Relaxed structures from a DFT study of SiH3CH3 adsorbed on Ni-terminated δ-Ni2Si(100) (axes b < a < c)

They can include metastable forms and reference structures, such as a clean host or a free molecule. Learned potentials proposed many of the starting structures, and made any amorphous part.

A slab (CH6Ni48Si25), relaxed in rev-vdW-DF2 with the first 32 atoms held:
80
Lattice="10.2355 0 0 -0.551 10.2207 0 0 0 25" pbc="T T F"
Ni 0.311 1.679 6
Ni 7.85 4.234 6
Ni 5.154 6.789 6
Ni 2.457 9.344 6
Ni 4.737 0.949 6.646
Ni 2.041 3.504 6.646
Ni 9.58 6.059 6.646
Ni 6.883 8.614 6.646
Si 9.008 0.055 6.872
Si 6.311 2.61 6.872
Si 3.615 5.165 6.872
Si 0.918 7.72 6.872
Si 2.542 1.332 7.232
Si -0.155 3.887 7.232
Si 7.384 6.443 7.232
Si 4.687 8.998 7.232
Ni 8.507 2.226 7.459
Ni 5.81 4.782 7.459
Ni 3.114 7.337 7.459
Ni 0.417 9.892 7.459
Ni 6.777 0.401 8.104
Ni 4.081 2.956 8.104
Ni 1.384 5.511 8.104
Ni 8.923 8.067 8.104
Ni 0.762 2.154 8.508
Ni 8.3 4.709 8.508
Ni 5.604 7.264 8.508
Ni 2.907 9.819 8.508
Ni 9.268 0.329 9.154
Ni 6.571 2.884 9.154
Ni 3.874 5.439 9.154
Ni 1.178 7.994 9.154
Si 2.295 3.772 9.254
Si 7.144 8.889 9.345
Si 5.005 1.218 9.358
Si 9.834 6.341 9.357
Si 8.723 2.462 9.796
Si 6.04 5.013 9.786
Si 3.333 7.578 9.786
Si 0.64 10.121 9.796
Ni 2.775 1.572 9.902
Ni 0.072 4.133 9.901
Ni 7.618 6.692 9.931
Ni 4.924 9.244 9.931
Ni 7.194 0.838 10.544
Ni 9.336 8.507 10.543
Ni 4.511 3.359 10.57
Ni 1.763 5.963 10.57
Ni 7.905 4.294 11.03
Ni 5.199 6.837 11.04
Ni 2.514 9.402 11.03
Ni 0.309 1.678 11.084
Ni 2.006 3.468 11.437
Ni 4.697 0.952 11.6
Ni 9.585 6.019 11.599
Ni 6.873 8.604 11.575
Si 3.603 5.153 11.982
Si 2.496 1.315 12.21
Ni 8.426 2.222 12.242
Si -0.17 3.841 12.209
Ni 5.818 4.75 12.216
Ni 3.082 7.342 12.215
Ni 0.416 9.812 12.24
Si 8.964 0.009 12.278
Si 7.38 6.436 12.258
Si 4.681 8.992 12.257
Si 6.171 2.529 12.369
Si 0.845 7.577 12.364
Ni 6.751 0.357 12.907
Ni 8.881 8.039 12.906
Ni 3.897 3.035 12.959
Ni 1.472 5.333 12.958
H 3.948 2.925 14.476
H 1.364 5.386 14.475
Si 2.56 4.055 14.622
H 0.841 2.256 14.884
C 1.437 2.878 15.571
H 3.349 4.884 15.585
H 2.035 2.209 16.206
H 0.741 3.445 16.206

A slab (CH6Ni48Si25), relaxed in rev-vdW-DF2 with the first 32 atoms held:
80
Lattice="10.2355 0 0 -0.551 10.2207 0 0 0 25" pbc="T T F"
Ni 0.311 1.679 6
Ni 7.85 4.234 6
Ni 5.154 6.789 6
Ni 2.457 9.344 6
Ni 4.737 0.949 6.646
Ni 2.041 3.504 6.646
Ni 9.58 6.059 6.646
Ni 6.883 8.614 6.646
Si 9.008 0.055 6.872
Si 6.311 2.61 6.872
Si 3.615 5.165 6.872
Si 0.918 7.72 6.872
Si 2.542 1.332 7.232
Si -0.155 3.887 7.232
Si 7.384 6.443 7.232
Si 4.687 8.998 7.232
Ni 8.507 2.226 7.459
Ni 5.81 4.782 7.459
Ni 3.114 7.337 7.459
Ni 0.417 9.892 7.459
Ni 6.777 0.401 8.104
Ni 4.081 2.956 8.104
Ni 1.384 5.511 8.104
Ni 8.923 8.067 8.104
Ni 0.762 2.154 8.508
Ni 8.3 4.709 8.508
Ni 5.604 7.264 8.508
Ni 2.907 9.819 8.508
Ni 9.268 0.329 9.154
Ni 6.571 2.884 9.154
Ni 3.874 5.439 9.154
Ni 1.178 7.994 9.154
Si 2.301 3.779 9.345
Si 7.137 8.882 9.257
Si 4.992 1.23 9.357
Si 9.846 6.328 9.357
Si 8.726 2.469 9.786
Si 6.033 5.01 9.797
Si 3.329 7.572 9.796
Si 0.647 10.123 9.785
Ni 2.775 1.581 9.931
Ni 0.081 4.134 9.931
Ni 7.615 6.681 9.903
Ni 4.914 9.242 9.903
Ni 4.493 3.396 10.544
Ni 1.801 5.947 10.543
Ni 7.154 0.853 10.568
Ni 9.354 8.467 10.568
Ni 0.357 1.727 11.039
Ni 7.907 4.292 11.032
Ni 2.512 9.404 11.032
Ni 5.149 6.784 11.085
Ni 6.845 8.574 11.44
Ni 4.741 0.906 11.6
Ni 2.03 3.492 11.574
Ni 9.537 6.061 11.6
Si 8.994 0.04 11.969
Ni 8.475 2.231 12.214
Ni 5.809 4.699 12.241
Si 7.335 6.426 12.215
Ni 3.031 7.331 12.241
Si 4.674 8.948 12.215
Ni 0.423 9.86 12.213
Si 2.535 1.324 12.258
Si -0.163 3.88 12.258
Si 3.57 5.118 12.276
Si 6.237 2.463 12.368
Si 0.776 7.639 12.368
Ni 4.037 2.927 12.905
Ni 1.357 5.466 12.905
Ni 6.866 0.224 12.956
Ni 8.742 8.146 12.955
H 6.715 0.24 14.469
H 8.765 7.994 14.469
Si 7.478 9.242 14.624
H 9.684 0.768 15.242
H 6.59 8.304 15.38
C 9.036 0.084 15.81
H 8.372 0.686 16.448
H 9.122 9.673 16.447

A slab (CH6Ni48Si25), relaxed in rev-vdW-DF2 with the first 32 atoms held:
80
Lattice="10.2355 0 0 -0.551 10.2207 0 0 0 25" pbc="T T F"
Ni 0.311 1.679 6
Ni 7.85 4.234 6
Ni 5.154 6.789 6
Ni 2.457 9.344 6
Ni 4.737 0.949 6.646
Ni 2.041 3.504 6.646
Ni 9.58 6.059 6.646
Ni 6.883 8.614 6.646
Si 9.008 0.055 6.872
Si 6.311 2.61 6.872
Si 3.615 5.165 6.872
Si 0.918 7.72 6.872
Si 2.542 1.332 7.232
Si -0.155 3.887 7.232
Si 7.384 6.443 7.232
Si 4.687 8.998 7.232
Ni 8.507 2.226 7.459
Ni 5.81 4.782 7.459
Ni 3.114 7.337 7.459
Ni 0.417 9.892 7.459
Ni 6.777 0.401 8.104
Ni 4.081 2.956 8.104
Ni 1.384 5.511 8.104
Ni 8.923 8.067 8.104
Ni 0.762 2.154 8.508
Ni 8.3 4.709 8.508
Ni 5.604 7.264 8.508
Ni 2.907 9.819 8.508
Ni 9.268 0.329 9.154
Ni 6.571 2.884 9.154
Ni 3.874 5.439 9.154
Ni 1.178 7.994 9.154
Si 9.845 6.329 9.32
Si 7.138 8.893 9.318
Si 4.992 1.227 9.359
Si 2.305 3.774 9.359
Si 0.66 10.149 9.724
Si 8.737 2.466 9.79
Si 6.043 5.027 9.791
Si 3.338 7.579 9.792
Ni 2.777 1.581 9.943
Ni 0.079 4.126 9.93
Ni 7.637 6.709 9.91
Ni 4.912 9.243 9.929
Ni 7.166 0.86 10.527
Ni 4.503 3.401 10.537
Ni 1.82 5.923 10.529
Ni 9.417 8.582 10.643
Ni 7.889 4.283 11.048
Ni 5.197 6.828 11.047
Ni 0.347 1.611 11.062
Ni 2.385 9.376 11.062
Ni 9.552 6.054 11.542
Ni 6.875 8.584 11.539
Ni 4.694 0.89 11.59
Ni 1.986 3.459 11.589
Si 8.405 10.211 12.127
Ni 8.471 2.202 12.201
Ni 5.78 4.748 12.223
Si 7.369 6.428 12.236
Ni 3.088 7.299 12.202
Si 0.854 7.668 12.151
Si 2.509 1.299 12.271
Si 6.227 2.523 12.284
Si -0.189 3.875 12.259
Si 3.535 5.077 12.283
Si 4.675 8.962 12.26
Ni 0.402 9.884 12.656
Ni 6.761 0.342 12.871
Ni 4.032 2.905 12.887
Ni 1.328 5.491 12.876
Ni 8.883 8.036 13.01
H 1.407 0.084 14.074
H 8.748 7.852 14.554
Si -0.321 9.127 14.736
H 8.819 0.7 15.268
H 0.687 8.374 15.542
C 9.523 0.087 15.852
H -0.017 0.763 16.371
H 8.402 9.748 16.608
